Relaxed surfaces of ScSnHg2 (Cmcm)

Miller indices refer to the conventional cell with roughly a = 6.2 Å, b = 11.1 Å, c = 5.1 Å. A slab's termination, or an adsorbate's site, needn't be the most stable one. Unless it was free, the lattice is the bulk crystal's, which may come from another functional.

A (010) slab (12 Hg, 6 Sc and 6 Sn atoms), relaxed in r2SCAN+rVV10:
24
Lattice="5.0976 0 0 0 6.1229 0 0 0 29.8705" pbc="T T F"
Hg 1.274 1.619 7.552
Hg 1.274 4.504 7.552
Sn 3.823 0 7.935
Sc 3.823 3.061 8.504
Sc 1.274 0 10.306
Sn 1.274 3.061 10.418
Hg 3.823 1.444 11.134
Hg 3.823 4.679 11.134
Hg 1.274 1.472 13.071
Hg 1.274 4.651 13.071
Sn 3.823 3.061 13.917
Sc 3.823 0 14.03
Sc 1.274 3.061 15.84
Sn 1.274 0 15.953
Hg 3.823 1.59 16.799
Hg 3.823 4.533 16.799
Hg 1.274 1.618 18.736
Hg 1.274 4.505 18.736
Sn 3.823 0 19.452
Sc 3.823 3.061 19.564
Sc 1.274 0 21.366
Sn 1.274 3.061 21.935
Hg 3.823 1.442 22.319
Hg 3.823 4.681 22.319

A (110) slab (12 Hg, 6 Sc and 6 Sn atoms), relaxed in r2SCAN+rVV10:
24
Lattice="5.0976 0 0 0 6.3793 0 0 0 29.3005" pbc="T T F"
Hg 3.823 1.61 7.458
Sn 3.823 4.651 7.569
Hg 1.274 0.177 7.774
Sc 1.274 3.225 8.474
Hg 3.823 2.908 10.169
Sc 3.823 6.095 10.325
Hg 1.274 1.25 10.737
Sn 1.274 4.55 11.163
Sn 3.823 1.362 12.814
Hg 3.823 4.452 12.978
Sc 1.274 6.125 13.723
Hg 1.274 2.835 13.791
Hg 3.823 5.98 15.509
Sc 3.823 2.69 15.578
Hg 1.274 4.363 16.323
Sn 1.274 1.074 16.486
Sn 3.823 4.265 18.138
Hg 3.823 1.186 18.563
Sc 1.274 2.72 18.975
Hg 1.274 5.907 19.131
Sc 3.823 5.59 20.826
Hg 3.823 2.259 21.526
Sn 1.274 4.164 21.732
Hg 1.274 0.825 21.843

A (001) slab (12 Hg, 6 Sc and 6 Sn atoms), relaxed in r2SCAN+rVV10:
24
Lattice="6.1229 0 0 3.0614 5.5967 0 0 0 27.644" pbc="T T F"
Hg 1.516 0.674 7.175
Hg 4.607 0.674 7.175
Sn 3.061 3.412 7.378
Sc 6.123 3.441 7.716
Hg 4.629 4.704 9.917
Hg 7.617 4.704 9.917
Sn 6.123 1.726 10.109
Sc 3.061 1.929 10.138
Hg 1.594 0.916 12.567
Hg 4.529 0.916 12.567
Sc 6.123 3.682 12.556
Sn 3.061 3.82 12.555
Sn 6.123 1.777 15.088
Sc 3.061 1.915 15.087
Hg 4.656 4.681 15.077
Hg 7.59 4.681 15.077
Sc 6.123 3.668 17.506
Sn 3.061 3.871 17.535
Hg 1.568 0.893 17.727
Hg 4.555 0.893 17.727
Sc 3.061 2.156 19.928
Sn 6.123 2.185 20.266
Hg 4.577 4.923 20.469
Hg 7.668 4.923 20.469

A (221) slab (20 Hg, 10 Sc and 10 Sn atoms), relaxed in r2SCAN+rVV10:
40
Lattice="6.3793 0 0 2.9384 11.5238 0 0 0 24.9244" pbc="T T F"
Hg 4.747 6.998 6.909
Hg 6.516 4.631 7.092
Hg 3.406 1.95 7.307
Hg 7.906 10.792 7.472
Sn 4.677 10.904 7.51
Sc 2.99 4.802 7.747
Sn 7.996 7.534 7.888
Sc 6.429 1.862 8.142
Hg 5.793 8.815 9.251
Hg 4.926 3.832 9.763
Sc 2.96 9.504 9.917
Sn 1.749 3.563 10.021
Hg 3.538 6.536 10.074
Hg 1.874 0.504 10.215
Sn 4.911 0.574 10.365
Sc 6.65 6.221 10.519
Hg 4.989 8.162 12.127
Sc 6.624 2.377 12.288
Sn 8.241 8.097 12.279
Hg 3.381 2.193 12.368
Sn 5.021 4.935 12.646
Sc 6.638 10.655 12.636
Hg 3.5 10.839 12.556
Hg 1.893 4.87 12.798
Sc 6.611 6.81 14.405
Sn 5.411 0.933 14.559
Hg 2.07 1.004 14.709
Hg 3.344 6.495 14.85
Sn 5.133 9.468 14.903
Sc 3.922 3.527 15.007
Hg 8.335 9.199 15.161
Hg 1.089 4.217 15.673
Sc 6.832 11.17 16.783
Sn 5.265 5.497 17.037
Sc 3.892 8.23 17.177
Sn 2.204 2.128 17.415
Hg 5.355 2.24 17.453
Hg 3.476 11.081 17.617
Hg 6.745 8.4 17.832
Hg 2.134 6.034 18.015
